Relaxed point defects in CuTa2Zn2N5 (Cmc21)

Each is one defect in a periodic cell, named by the atoms that it adds and removes. Nearby atoms may have rearranged, and its site needn't be the most stable one. Unless it was free, the lattice is the bulk crystal's, which may come from another functional.

One N vacancy (Cu8N39Ta16Zn16, charge +3), loosely relaxed in r2SCAN:
79
Lattice="-8.2394 -2.834 -5.3711 8.2394 2.834 -5.3711 8.2394 -8.502 0" pbc="T T T"
N 6.532 -6.514 -8.814
N 9.958 -6.522 -8.8
N 1.723 -3.659 -8.782
N 5.012 -9.44 -8.663
N 3.205 -6.612 -8.69
N 5.016 -3.794 -8.697
N -0.01 -0.95 -8.683
N 3.225 -0.944 -8.678
Zn 3.408 0.956 -8.472
Cu 8.264 -7.468 -8.099
Ta 6.591 -4.676 -8.097
Ta 9.883 -4.678 -8.086
Ta -1.641 -1.859 -8.054
Zn 4.885 -1.912 -8.058
Ta 1.644 -1.835 -8.072
Zn 4.868 -7.527 -8.017
Zn 3.36 -4.726 -8.02
Cu -0.015 -4.554 -8.032
N 1.714 -7.658 -6.157
N -1.724 -7.631 -6.118
N 9.995 -4.935 -6.108
N 6.523 -4.826 -6.124
N -1.714 -1.986 -6.093
N 1.739 -1.97 -6.09
N 6.497 0.823 -6.127
N 5.02 -7.515 -6.004
N 8.244 -7.55 -6.037
N -3.237 -4.721 -6
N -0.02 -4.748 -5.989
N 3.196 -4.714 -5.999
N 13.247 -4.702 -6.008
N -5.033 -1.875 -5.999
N 5.035 -1.909 -6.04
N 8.234 -1.945 -5.984
N 11.436 -1.893 -6.001
Ta -1.641 -9.453 -5.414
Ta 1.62 -9.475 -5.426
Zn 4.894 -9.404 -5.394
Ta 9.856 -6.717 -5.41
Ta 6.59 -6.641 -5.385
Zn -4.895 -3.797 -5.38
Ta -1.66 -3.835 -5.393
Ta 1.619 -3.84 -5.391
Cu 0.029 -1.046 -5.407
Ta 6.598 -1.012 -5.398
Ta 9.873 -1.004 -5.38
Cu 8.22 1.765 -5.376
Cu 0.027 -6.752 -5.343
Zn -3.381 -6.613 -5.343
Zn 3.343 -6.6 -5.342
Cu 8.242 -3.961 -5.347
Zn 4.882 -3.822 -5.35
Zn 11.596 -3.77 -5.326
Zn 13.453 -6.464 -5.227
Zn 3.412 -1.274 -5.22
N 9.934 -6.54 -3.502
N 6.506 -6.483 -3.419
N -1.723 -3.672 -3.425
N 1.71 -3.661 -3.426
N 6.509 -0.839 -3.436
N 5.046 -9.397 -3.345
N 0.006 -6.592 -3.302
N 3.199 -6.61 -3.314
N 5.006 -3.765 -3.33
N 8.242 -3.737 -3.311
N -0.002 -0.948 -3.325
N 3.208 -0.92 -3.324
Zn 4.869 -7.527 -2.657
Cu 8.221 -7.434 -2.706
Zn 3.359 -4.717 -2.652
Ta 9.873 -4.681 -2.75
Cu 0.009 -4.595 -2.653
Ta 6.587 -4.645 -2.715
Ta -1.648 -1.842 -2.728
Ta 1.628 -1.843 -2.694
Zn 3.366 0.947 -2.656
Zn 4.883 -1.893 -2.637
N 8.228 -7.555 -0.654
N 1.694 -1.996 -0.728

One N vacancy (Cu8N39Ta16Zn16, charge -3), loosely relaxed in r2SCAN:
79
Lattice="-8.2394 -2.834 -5.3711 8.2394 2.834 -5.3711 8.2394 -8.502 0" pbc="T T T"
N 6.559 -6.518 -8.779
N 1.746 -3.599 -8.779
N 3.257 -6.59 -8.714
N 5.053 -3.766 -8.692
N 0.032 -0.919 -8.679
N 3.257 -0.906 -8.717
N 5.106 -9.418 -8.643
Ta 6.632 -4.684 -8.086
Cu 0.016 -4.553 -8.08
Zn 4.898 -7.544 -8.016
Ta 9.957 -4.827 -8.047
Zn 3.383 -4.713 -8.035
Zn 4.868 -1.873 -8.021
Ta -1.597 -1.832 -8.049
Ta 1.691 -1.756 -8.019
Cu 8.465 -7.405 -7.92
Zn 3.189 1.03 -7.782
N 1.739 -7.615 -6.217
N -1.715 -7.667 -6.129
N 6.502 -4.812 -6.122
N 9.891 -4.822 -6.073
N 1.705 -2.091 -6.08
N -1.697 -2.015 -6.08
N -4.977 -1.911 -6.094
N 6.452 0.863 -6.131
N 5.025 -7.57 -5.988
N -0.014 -4.767 -6.014
N -3.218 -4.739 -6.016
N 3.242 -4.74 -6.015
N 13.288 -4.708 -5.988
N 11.436 -1.893 -5.988
N 4.959 -1.825 -5.994
N 8.2 -1.848 -5.981
N 8.243 -7.559 -5.945
Ta 1.619 -9.516 -5.625
Ta 10.05 -6.772 -5.561
Ta -1.625 -9.499 -5.384
Ta 6.608 -6.654 -5.407
Ta -1.64 -3.852 -5.397
Ta 1.645 -3.89 -5.384
Cu 8.227 -3.859 -5.37
Zn 11.575 -3.827 -5.369
Cu 0.065 -1.061 -5.354
Ta 9.864 -0.979 -5.37
Ta 6.546 -0.947 -5.382
Zn 3.325 -0.583 -5.432
Cu 8.171 1.716 -5.354
Zn 4.851 -9.469 -5.339
Cu -0.013 -6.759 -5.347
Zn -3.371 -6.62 -5.338
Zn 3.358 -6.637 -5.336
Zn 12.837 -6.635 -5.335
Zn -4.872 -3.748 -5.346
Zn 4.849 -3.723 -5.344
N 1.547 -9.322 -3.746
N 9.994 -6.492 -3.494
N 6.53 -6.527 -3.444
N -1.709 -3.705 -3.43
N 1.739 -3.719 -3.413
N 6.479 -0.829 -3.413
N 4.999 -9.504 -3.322
N 0.07 -6.67 -3.269
N 3.247 -6.669 -3.309
N 5.016 -3.803 -3.321
N 8.214 -3.746 -3.311
N 3.2 -0.975 -3.318
N -0.006 -0.946 -3.309
Ta 9.901 -4.679 -2.802
Zn 3.392 0.952 -2.775
Cu 8.342 -7.392 -2.677
Ta 6.603 -4.694 -2.726
Cu 0.022 -4.635 -2.681
Ta -1.655 -1.861 -2.722
Ta 1.639 -1.872 -2.725
Zn 4.847 -1.905 -2.67
Zn 4.888 -7.63 -2.63
Zn 3.364 -4.782 -2.64
N 8.181 -7.647 -0.678
N 1.721 -2.004 -0.749

One N vacancy (Cu8N39Ta16Zn16, charge -1), loosely relaxed in r2SCAN:
79
Lattice="-8.2394 -2.834 -5.3711 8.2394 2.834 -5.3711 8.2394 -8.502 0" pbc="T T T"
N 6.521 -6.519 -8.859
N 9.968 -6.523 -8.855
N 1.741 -3.679 -8.769
N 5.025 -9.453 -8.689
N 3.234 -6.622 -8.685
N 5.063 -3.824 -8.665
N 0.001 -0.97 -8.702
N 3.221 -0.961 -8.676
Zn 4.914 -7.55 -8.051
Cu -0.002 -4.606 -8.078
Ta -1.635 -1.837 -8.064
Ta 1.635 -1.842 -8.061
Zn 3.336 0.945 -8.056
Zn 3.396 -4.746 -8.014
Ta 6.648 -4.727 -8.008
Ta 9.837 -4.727 -8.013
Zn 4.875 -1.934 -8.014
Cu 8.237 -7.068 -7.616
N -1.72 -7.674 -6.158
N 1.731 -7.669 -6.156
N -1.67 -1.975 -6.091
N 1.663 -1.977 -6.089
N 6.502 0.815 -6.089
N 5.043 -7.536 -6.011
N 6.436 -4.814 -6.041
N 10.034 -4.816 -6.046
N -3.219 -4.728 -5.992
N -0.013 -4.739 -6.006
N 3.189 -4.729 -5.995
N 13.284 -4.743 -6.029
N -4.999 -1.89 -6.011
N 4.991 -1.873 -5.982
N 8.227 -1.906 -5.981
N 11.457 -1.885 -5.983
N 3.182 0.971 -6.017
Ta 6.664 -6.728 -5.458
Ta 9.801 -6.726 -5.458
Cu 8.235 -4.02 -5.485
Cu -0.004 -0.479 -5.516
Ta -1.618 -9.509 -5.437
Ta 1.643 -9.502 -5.432
Cu 0.003 -6.76 -5.358
Ta -1.646 -3.824 -5.399
Ta 1.623 -3.826 -5.395
Ta 6.58 -1.009 -5.365
Ta 9.878 -1.01 -5.365
Cu 8.23 1.79 -5.384
Zn 4.904 -9.446 -5.334
Zn -3.341 -6.627 -5.315
Zn 3.352 -6.623 -5.323
Zn 13.101 -6.61 -5.336
Zn -4.877 -3.778 -5.329
Zn 4.84 -3.774 -5.322
Zn 11.644 -3.786 -5.335
Zn 3.316 -0.931 -5.327
N 6.498 -6.515 -3.481
N 9.974 -6.51 -3.482
N 8.237 -3.785 -3.351
N -1.737 -3.696 -3.434
N 1.727 -3.691 -3.431
N 6.492 -0.842 -3.395
N 5.028 -9.47 -3.316
N 3.18 -6.663 -3.307
N 0.002 -6.605 -3.3
N 4.996 -3.793 -3.302
N -0.009 -1.015 -3.31
N 3.194 -0.948 -3.306
Cu 8.239 -7.454 -2.959
Ta 6.592 -4.692 -2.75
Zn 4.863 -7.573 -2.678
Ta 9.886 -4.687 -2.75
Cu -0.002 -4.581 -2.657
Ta -1.649 -1.877 -2.691
Ta 1.632 -1.872 -2.689
Zn 3.357 0.948 -2.664
Zn 3.353 -4.777 -2.638
Zn 4.847 -1.909 -2.641
N 8.256 -7.556 -0.74
N 1.722 -2.016 -0.718

One N vacancy (Cu8N39Ta16Zn16, charge -2, atomic moments summing to 0.7 μB), loosely relaxed in r2SCAN:
79
Lattice="-8.2394 -2.834 -5.3711 8.2394 2.834 -5.3711 8.2394 -8.502 0" pbc="T T T"
N 6.521 -6.524 -8.862
N 9.971 -6.527 -8.858
N 1.752 -3.691 -8.775
N 0.002 -1.048 -8.764
N 5.027 -9.463 -8.703
N 3.257 -6.621 -8.67
N 5.066 -3.822 -8.668
N 3.217 -0.968 -8.682
Cu -0.003 -4.595 -8.081
Ta 1.634 -1.854 -8.066
Ta -1.638 -1.847 -8.073
Zn 4.93 -7.57 -8.012
Zn 3.409 -4.749 -8.008
Ta 6.656 -4.728 -8.013
Ta 9.84 -4.726 -8.018
Zn 4.868 -1.937 -8.011
Zn 3.322 0.936 -8.019
Cu 8.24 -7.053 -7.604
N -1.721 -7.671 -6.136
N 1.753 -7.662 -6.131
N 6.423 -4.778 -6.052
N 10.053 -4.773 -6.056
N -1.677 -1.998 -6.101
N 1.665 -2.004 -6.095
N 6.473 0.813 -6.102
N 5.094 -7.56 -5.994
N 13.284 -4.751 -6.027
N -3.224 -4.732 -5.993
N -0.015 -4.747 -6.006
N 3.194 -4.739 -5.991
N -4.998 -1.902 -6.013
N 4.986 -1.877 -5.982
N 8.224 -1.902 -5.982
N 11.46 -1.884 -5.982
N 3.128 0.949 -6.007
Cu -0.004 -0.48 -5.593
Cu 8.237 -4.01 -5.475
Ta -1.616 -9.518 -5.435
Ta 1.65 -9.506 -5.431
Cu 0.014 -6.771 -5.362
Ta 6.737 -6.664 -5.433
Ta 9.732 -6.652 -5.432
Ta -1.649 -3.832 -5.399
Ta 1.624 -3.84 -5.394
Ta 6.57 -1.007 -5.372
Ta 9.879 -1.011 -5.371
Cu 8.217 1.76 -5.436
Zn 4.904 -9.438 -5.341
Zn -3.339 -6.629 -5.311
Zn 3.416 -6.637 -5.321
Zn 13.034 -6.618 -5.348
Zn -4.879 -3.778 -5.329
Zn 4.833 -3.772 -5.31
Zn 11.661 -3.782 -5.315
Zn 3.302 -0.921 -5.34
N 6.491 -6.487 -3.442
N 9.988 -6.478 -3.442
N -1.745 -3.697 -3.434
N 1.728 -3.693 -3.43
N 6.477 -0.854 -3.402
N 5.015 -9.475 -3.316
N 3.187 -6.66 -3.307
N 0.007 -6.595 -3.302
N 4.991 -3.784 -3.292
N 8.244 -3.773 -3.339
N -0.018 -1.015 -3.342
N 3.186 -0.945 -3.311
Cu 8.242 -7.46 -2.97
Zn 4.869 -7.571 -2.679
Ta 6.596 -4.675 -2.732
Ta 9.897 -4.668 -2.726
Cu -0.007 -4.576 -2.661
Ta -1.658 -1.872 -2.701
Ta 1.623 -1.867 -2.703
Zn 3.356 0.954 -2.668
Zn 3.357 -4.78 -2.636
Zn 4.831 -1.904 -2.64
N 8.261 -7.565 -0.725
N 1.728 -2.02 -0.733

One Cu vacancy (Cu7N40Ta16Zn16, charge -1), loosely relaxed in r2SCAN:
79
Lattice="-8.2394 -2.834 -5.3711 8.2394 2.834 -5.3711 8.2394 -8.502 0" pbc="T T T"
N 6.436 -6.454 -8.835
N 10.051 -6.452 -8.835
N 1.753 -3.693 -8.801
N 0 -1.091 -8.755
N 5.03 -9.453 -8.7
N 3.222 -6.621 -8.693
N 5.015 -3.751 -8.691
N 3.206 -0.937 -8.697
Ta 6.593 -4.67 -8.107
Ta 9.898 -4.67 -8.108
Cu 0.001 -4.57 -8.067
Ta -1.637 -1.859 -8.082
Ta 1.639 -1.858 -8.081
Zn 4.904 -7.563 -8.03
Zn 3.382 -4.738 -8.031
Zn 4.858 -1.878 -8.025
Zn 3.345 0.951 -8.027
N -1.738 -7.647 -6.128
N 1.741 -7.649 -6.125
N 6.519 -4.837 -6.137
N 9.963 -4.834 -6.137
N -1.722 -2.007 -6.105
N 1.724 -2.006 -6.105
N 6.491 0.825 -6.12
N 5.032 -7.573 -6.005
N -3.219 -4.721 -6.009
N 0 -4.733 -6.014
N 3.219 -4.721 -6.01
N 13.257 -4.729 -6.013
N -5.017 -1.891 -6.011
N 5.022 -1.897 -6.004
N 8.237 -1.903 -6.009
N 11.453 -1.892 -6.004
N 3.211 0.931 -6.004
N 8.241 -7.58 -5.891
Ta -1.66 -9.482 -5.389
Ta 1.656 -9.483 -5.388
Cu 0.002 -6.756 -5.39
Ta 6.609 -6.665 -5.4
Ta 9.873 -6.663 -5.4
Cu 8.246 -3.931 -5.378
Ta -1.642 -3.835 -5.393
Ta 1.642 -3.834 -5.395
Cu 0.004 -1.079 -5.385
Ta 6.593 -1.001 -5.394
Ta 9.88 -0.998 -5.394
Cu 8.226 1.724 -5.403
Zn 4.875 -9.451 -5.338
Zn -3.372 -6.606 -5.337
Zn 3.385 -6.611 -5.347
Zn 13.101 -6.609 -5.34
Zn -4.874 -3.77 -5.336
Zn 4.881 -3.787 -5.347
Zn 11.606 -3.787 -5.341
Zn 3.365 -0.946 -5.342
N 6.522 -6.5 -3.426
N 9.963 -6.503 -3.427
N -1.732 -3.676 -3.428
N 1.73 -3.672 -3.43
N 6.487 -0.861 -3.429
N 5.03 -9.448 -3.317
N 0.005 -6.606 -3.339
N 3.234 -6.585 -3.326
N 5.021 -3.778 -3.327
N 8.242 -3.761 -3.329
N 0 -0.927 -3.308
N 3.211 -0.94 -3.32
Zn 4.876 -7.556 -2.66
Zn 3.369 -4.719 -2.653
Ta 6.601 -4.669 -2.717
Ta 9.884 -4.673 -2.716
Cu 0.001 -4.579 -2.687
Zn 4.861 -1.895 -2.656
Ta -1.641 -1.841 -2.711
Ta 1.639 -1.839 -2.712
Zn 3.368 0.951 -2.658
Cu 8.242 -7.397 -2.586
N 1.742 -2.005 -0.75
N 8.239 -7.574 -0.548

One Zn vacancy (Cu8N40Ta16Zn15, charge -2), loosely relaxed in r2SCAN:
79
Lattice="-8.2394 -2.834 -5.3711 8.2394 2.834 -5.3711 8.2394 -8.502 0" pbc="T T T"
N 9.831 -6.453 -8.86
N 6.511 -6.516 -8.817
N 1.699 -3.701 -8.792
N 5.028 -9.437 -8.7
N 3.218 -6.603 -8.7
N 5.037 -3.787 -8.685
N 3.211 -1.099 -8.734
N 0 -0.916 -8.704
Ta 6.607 -4.687 -8.088
Ta 9.877 -4.696 -8.089
Cu -0.012 -4.576 -8.06
Ta -1.634 -1.83 -8.11
Ta 1.656 -1.835 -8.076
Zn 4.868 -7.56 -8.042
Cu 8.263 -7.411 -7.99
Zn 3.366 -4.714 -8.035
Zn 4.868 -1.863 -8.026
N -1.739 -7.657 -6.118
N 1.72 -7.646 -6.125
N 6.518 -4.846 -6.119
N 9.986 -4.829 -6.119
N -1.717 -1.997 -6.15
N 1.761 -2.018 -6.091
N 6.494 0.845 -6.117
N 5.008 -7.555 -6.028
N 8.21 -7.626 -5.969
N -3.213 -4.719 -6.012
N 0.003 -4.74 -6.009
N 3.224 -4.73 -6.012
N 13.256 -4.72 -6.016
N -5.016 -1.877 -6.011
N 5.038 -1.905 -6.007
N 8.245 -1.888 -6.01
N 11.457 -1.881 -5.998
N 3.181 0.935 -5.815
Ta -1.65 -9.497 -5.409
Ta 1.631 -9.488 -5.403
Cu -0.019 -6.751 -5.374
Ta 6.584 -6.685 -5.395
Ta 9.869 -6.675 -5.392
Zn 13.082 -6.621 -5.386
Cu 8.252 -3.921 -5.399
Ta -1.637 -3.819 -5.412
Ta 1.649 -3.84 -5.391
Cu 0.015 -1.14 -5.357
Ta 6.598 -0.982 -5.409
Ta 9.88 -0.983 -5.382
Zn 3.38 -0.945 -5.359
Cu 8.231 1.733 -5.369
Zn 4.856 -9.453 -5.324
Zn -3.373 -6.592 -5.328
Zn 3.364 -6.62 -5.341
Zn 4.878 -3.785 -5.347
Zn 11.6 -3.781 -5.348
Zn -4.859 -3.73 -5.304
N -1.73 -3.682 -3.457
N 5.218 -9.351 -3.402
N 6.507 -6.489 -3.433
N 9.944 -6.478 -3.398
N 1.749 -3.701 -3.428
N 6.502 -0.841 -3.444
N -0.009 -6.586 -3.311
N 3.217 -6.621 -3.333
N 5.017 -3.782 -3.325
N 8.224 -3.76 -3.336
N 3.24 -0.954 -3.303
N 0.064 -0.928 -3.309
Zn 4.84 -7.601 -2.663
Cu 8.228 -7.407 -2.677
Ta 6.595 -4.672 -2.716
Ta 9.873 -4.657 -2.717
Cu -0.007 -4.568 -2.69
Ta 1.672 -1.861 -2.709
Zn 4.881 -1.892 -2.653
Ta -1.621 -1.83 -2.734
Zn 3.363 0.952 -2.673
Zn 3.374 -4.749 -2.647
N 1.729 -1.994 -0.744
N 8.226 -7.577 -0.632

One Ta vacancy (Cu8N40Ta15Zn16, charge -5), loosely relaxed in r2SCAN:
79
Lattice="-8.2394 -2.834 -5.3711 8.2394 2.834 -5.3711 8.2394 -8.502 0" pbc="T T T"
N 6.437 -6.454 -8.852
N 1.739 -3.712 -8.817
N -0.016 -1.131 -8.778
N 3.245 -6.66 -8.729
N 5.006 -3.747 -8.717
N 3.176 -0.965 -8.728
Cu -0.021 -4.628 -8.166
Zn 3.396 -4.783 -8.081
Ta 6.604 -4.663 -8.123
Ta -1.667 -1.869 -8.099
Ta 1.624 -1.876 -8.089
Zn 4.91 -7.57 -8.046
Zn 4.815 -1.884 -8.026
Zn 3.218 0.99 -8.007
N 9.998 -4.728 -6.313
N -1.754 -7.654 -6.158
N 6.509 -4.779 -6.186
N -0.007 -4.712 -6.082
N 3.225 -4.682 -6.058
N -1.754 -2.055 -6.131
N 1.727 -2.043 -6.125
N 8.21 -1.868 -6.06
N 6.458 0.824 -6.132
N 3.091 0.988 -6.07
N 5.024 -7.565 -6.037
N 1.742 -7.474 -6.048
Cu 9.478 -6.595 -6.011
N -3.221 -4.756 -6.039
N 13.264 -4.722 -6.025
N -4.937 -1.953 -6.049
N 4.991 -1.878 -6.02
N 11.445 -1.895 -6.009
N 8.069 -7.818 -5.855
Ta 1.698 -9.463 -5.657
Cu -0.062 -6.737 -5.458
Ta 6.674 -6.688 -5.45
Cu 8.313 -3.986 -5.501
Ta -1.652 -9.496 -5.402
Zn 4.87 -9.426 -5.364
Zn -3.374 -6.635 -5.352
Zn 3.431 -6.574 -5.356
Zn 12.851 -6.585 -5.38
Ta -1.649 -3.856 -5.412
Zn 11.514 -3.886 -5.378
Ta 1.637 -3.85 -5.408
Zn 4.904 -3.783 -5.389
Cu 0.034 -1.189 -5.354
Ta 6.563 -0.992 -5.417
Ta 9.862 -1.02 -5.412
Zn 3.295 -0.782 -5.391
Cu 8.202 1.694 -5.428
Zn -4.866 -3.78 -5.349
N 1.883 -9.261 -3.727
N 5.032 -9.46 -3.353
N -0.021 -6.585 -3.398
N 3.275 -6.567 -3.363
N 13.264 -6.628 -3.366
N 6.519 -6.533 -3.443
N 5.012 -3.79 -3.362
N 8.192 -3.801 -3.408
N -1.772 -3.696 -3.448
N 1.743 -3.703 -3.438
N 6.456 -0.87 -3.444
N -0.013 -0.973 -3.292
N 3.194 -0.971 -3.343
Ta 1.669 -7.522 -2.836
N 9.89 -6.495 -2.809
Ta 6.595 -4.709 -2.757
Cu -0.02 -4.586 -2.755
Zn 3.322 0.954 -2.755
Zn 4.869 -7.575 -2.676
Ta 9.864 -4.643 -2.651
Ta -1.672 -1.859 -2.716
Ta 1.632 -1.867 -2.728
Zn 4.838 -1.918 -2.685
Cu 8.118 -7.44 -2.573
Zn 3.388 -4.748 -2.646
N 1.744 -2.028 -0.763
N 8.221 -7.629 -0.492

One Ta vacancy (Cu8N40Ta15Zn16, charge -4, atomic moments summing to 0.9 μB), loosely relaxed in r2SCAN:
79
Lattice="-8.2394 -2.834 -5.3711 8.2394 2.834 -5.3711 8.2394 -8.502 0" pbc="T T T"
N 6.439 -6.454 -8.847
N 1.734 -3.712 -8.819
N -0.017 -1.123 -8.775
N 3.243 -6.656 -8.729
N 5.006 -3.75 -8.714
N 3.176 -0.96 -8.725
Cu -0.023 -4.634 -8.165
Zn 3.39 -4.779 -8.08
Ta 6.602 -4.667 -8.125
Ta -1.665 -1.871 -8.106
Ta 1.62 -1.875 -8.096
Zn 3.242 0.989 -8.059
Zn 4.903 -7.57 -8.047
Zn 4.817 -1.885 -8.036
N 10.018 -4.81 -6.286
N -1.752 -7.648 -6.152
N 6.525 -4.81 -6.175
N -0.01 -4.703 -6.078
N 3.224 -4.68 -6.056
N -1.747 -2.044 -6.135
N 1.705 -2.021 -6.124
N 8.203 -1.892 -6.053
N 6.46 0.822 -6.131
N 3.156 0.981 -6.098
N 5.008 -7.581 -6.031
N 1.73 -7.479 -6.049
N -3.227 -4.755 -6.039
N 13.261 -4.716 -6.026
N -4.951 -1.957 -6.041
N 4.977 -1.871 -6.022
N 11.435 -1.901 -6.015
N 8.098 -7.714 -5.852
Cu 9.657 -6.682 -5.924
Ta 1.685 -9.465 -5.666
Cu -0.063 -6.727 -5.45
Cu 8.347 -4.01 -5.514
Ta -1.656 -9.491 -5.402
Zn 4.862 -9.446 -5.362
Ta 6.622 -6.688 -5.424
Zn -3.383 -6.637 -5.354
Zn 3.412 -6.577 -5.359
Zn 12.907 -6.573 -5.369
Ta -1.657 -3.853 -5.416
Zn 11.521 -3.873 -5.375
Ta 1.637 -3.839 -5.416
Zn 4.902 -3.781 -5.389
Cu 0.004 -1.118 -5.378
Ta 6.559 -0.996 -5.419
Ta 9.855 -1.024 -5.413
Zn 3.283 -0.808 -5.384
Cu 8.2 1.699 -5.425
Zn -4.874 -3.789 -5.349
N 1.861 -9.264 -3.72
N -1.768 -3.692 -3.451
N 5.027 -9.457 -3.35
N -0.01 -6.597 -3.381
N 3.26 -6.567 -3.361
N 13.262 -6.627 -3.366
N 6.502 -6.527 -3.428
N 5.006 -3.786 -3.364
N 8.19 -3.809 -3.418
N 1.727 -3.69 -3.447
N 6.455 -0.872 -3.448
N -0.021 -0.969 -3.306
N 3.188 -0.959 -3.348
Ta 1.674 -7.539 -2.834
N 9.894 -6.493 -2.832
Ta 6.588 -4.698 -2.751
Zn 4.859 -7.571 -2.672
Zn 3.375 -4.738 -2.655
Cu -0.022 -4.591 -2.744
Ta 9.863 -4.64 -2.655
Ta -1.673 -1.857 -2.717
Ta 1.625 -1.857 -2.731
Zn 4.831 -1.913 -2.686
Zn 3.328 0.958 -2.739
Cu 8.13 -7.441 -2.592
N 1.732 -2.03 -0.766
N 8.211 -7.625 -0.507

One interstitial N atom (Cu8N41Ta16Zn16, charge +1), loosely relaxed in r2SCAN:
81
Lattice="-8.2394 -2.834 -5.3711 8.2394 2.834 -5.3711 8.2394 -8.502 0" pbc="T T T"
N 6.469 -6.477 -8.876
N 10.013 -6.48 -8.875
N 1.736 -3.673 -8.799
N 5.026 -9.432 -8.688
N 3.233 -6.584 -8.705
N 5.029 -3.75 -8.694
N 0 -0.941 -8.66
N 3.215 -0.927 -8.68
Cu 8.232 -7.457 -8.487
Ta 6.587 -4.656 -8.088
Ta 9.892 -4.659 -8.088
Cu 0.001 -4.56 -8.054
Ta -1.659 -1.851 -8.083
Ta 1.66 -1.849 -8.083
Zn 4.873 -7.539 -8.041
Zn 3.381 -4.711 -8.03
Zn 4.869 -1.874 -8.019
Zn 3.366 0.964 -8.039
N 8.235 -7.016 -6.574
N -1.733 -7.608 -6.141
N 1.726 -7.613 -6.14
N 6.461 -4.784 -6.122
N 10.009 -4.784 -6.123
N -1.745 -2.008 -6.116
N 1.74 -2.003 -6.116
N 6.51 0.849 -6.088
N 5.015 -7.54 -6.009
N -3.239 -4.707 -6.005
N -0.009 -4.729 -6.009
N 3.214 -4.71 -6.017
N 13.257 -4.712 -6.029
N -5.006 -1.872 -6.022
N 5.008 -1.863 -6.004
N 8.233 -1.902 -5.999
N 11.455 -1.865 -6.01
N 3.221 0.97 -6.01
Ta 1.668 -9.453 -5.458
N 8.237 -7.879 -5.448
Cu -0.006 -6.713 -5.393
Ta 6.551 -6.633 -5.391
Ta 9.92 -6.634 -5.392
Cu 8.232 -3.93 -5.426
Ta -1.658 -3.843 -5.389
Ta 1.642 -3.838 -5.392
Zn 11.614 -3.751 -5.352
Ta 6.589 -0.995 -5.39
Ta 9.878 -0.993 -5.392
Zn 4.877 -9.437 -5.333
Zn -3.381 -6.587 -5.341
Zn 3.352 -6.584 -5.347
Zn 13.128 -6.586 -5.338
Zn -4.88 -3.752 -5.332
Zn 4.854 -3.749 -5.343
Cu -0.011 -1.325 -5.292
Zn 3.36 -0.927 -5.329
Cu 8.235 1.762 -5.35
N 6.499 -6.466 -3.399
N 9.975 -6.466 -3.402
N -1.723 -3.675 -3.423
N 1.718 -3.673 -3.427
N 8.239 -3.737 -3.362
N 6.5 -0.841 -3.424
N 5.031 -9.436 -3.32
N 0.001 -6.605 -3.333
N 3.21 -6.589 -3.331
N 5.002 -3.748 -3.327
N 3.2 -0.927 -3.317
N -0.003 -0.956 -3.243
Zn 4.861 -7.547 -2.669
Cu 8.237 -7.433 -2.719
Zn 3.37 -4.713 -2.654
Cu 0.001 -4.592 -2.67
Ta 6.59 -4.62 -2.732
Ta 9.886 -4.622 -2.732
Ta -1.66 -1.853 -2.686
Ta 1.655 -1.853 -2.685
Zn 4.853 -1.875 -2.651
Zn 3.367 0.957 -2.663
N 8.24 -7.551 -0.663
N 1.722 -1.982 -0.716
Ta 6.574 -6.615 -0.089

One interstitial N atom (Cu8N41Ta16Zn16, charge +3), loosely relaxed in r2SCAN:
81
Lattice="-8.2394 -2.834 -5.3711 8.2394 2.834 -5.3711 8.2394 -8.502 0" pbc="T T T"
N 6.472 -6.498 -8.79
N 9.963 -6.5 -8.805
N 1.721 -3.715 -8.759
N 3.211 -6.627 -8.684
N 5.018 -3.77 -8.688
N 3.221 -0.952 -8.667
N -0.004 -0.918 -8.709
Cu 8.231 -7.349 -8.213
Ta -1.676 -1.855 -8.157
Ta 6.584 -4.657 -8.078
Ta 9.873 -4.654 -8.092
Cu -0.02 -4.636 -8.059
Ta 1.654 -1.864 -8.106
Zn 4.866 -7.566 -8.015
Zn 3.387 -4.751 -8.017
Zn 4.869 -1.896 -8.027
Zn 3.297 0.924 -7.986
N -1.75 -1.989 -6.187
N 1.717 -7.663 -6.124
N -1.725 -7.642 -6.094
N 8.233 -7.403 -6.143
N 6.483 -4.805 -6.1
N 9.974 -4.786 -6.119
N 1.68 -1.962 -6.126
N 6.519 0.876 -6.121
N 5.027 -7.544 -5.986
N -3.207 -4.722 -5.999
N 0 -4.721 -6
N 3.21 -4.704 -6.005
N 13.254 -4.704 -6.012
N -5.035 -1.883 -6.012
N 5.006 -1.869 -6.018
N 8.233 -1.901 -6.029
N 11.461 -1.887 -6
N 3.198 0.95 -5.978
Cu -0.071 -0.862 -5.898
Ta -1.667 -9.476 -5.389
Ta 1.638 -9.487 -5.404
Cu 0.011 -6.746 -5.369
Zn 3.355 -6.592 -5.354
Ta 6.573 -6.62 -5.386
Ta 9.89 -6.61 -5.406
Zn 13.086 -6.582 -5.352
Cu 8.232 -3.855 -5.4
Ta -1.646 -3.819 -5.424
Ta 1.646 -3.817 -5.411
Ta 6.585 -0.988 -5.44
Ta 9.887 -1.049 -5.351
Cu 8.233 1.756 -5.436
Zn 4.844 -9.429 -5.343
Zn -3.369 -6.605 -5.333
Zn 11.611 -3.774 -5.329
Zn -4.823 -3.74 -5.292
Zn 4.851 -3.747 -5.334
Zn 3.353 -0.936 -5.333
N -0.565 -0.599 -4.043
N 6.537 -0.86 -3.472
N 6.495 -6.469 -3.386
N 9.902 -6.533 -3.428
N 1.725 -3.66 -3.434
N -1.716 -3.617 -3.447
N 4.913 -9.461 -3.292
N -0.012 -6.572 -3.316
N 3.201 -6.605 -3.339
N 13.234 -6.61 -3.34
N 5.01 -3.781 -3.318
N 8.24 -3.76 -3.342
N 3.305 -0.966 -3.296
N 0.232 -0.885 -3.056
Cu 8.081 -7.475 -2.701
Ta 9.876 -4.678 -2.723
Cu 0.038 -4.593 -2.675
Ta 6.592 -4.629 -2.688
Ta -1.739 -1.818 -2.742
Zn 3.352 0.952 -2.656
Zn 4.829 -7.55 -2.648
Zn 3.392 -4.762 -2.642
Ta 1.857 -1.926 -2.575
Zn 4.958 -1.906 -2.65
N 8.218 -7.551 -0.669
N 1.775 -2.013 -0.611
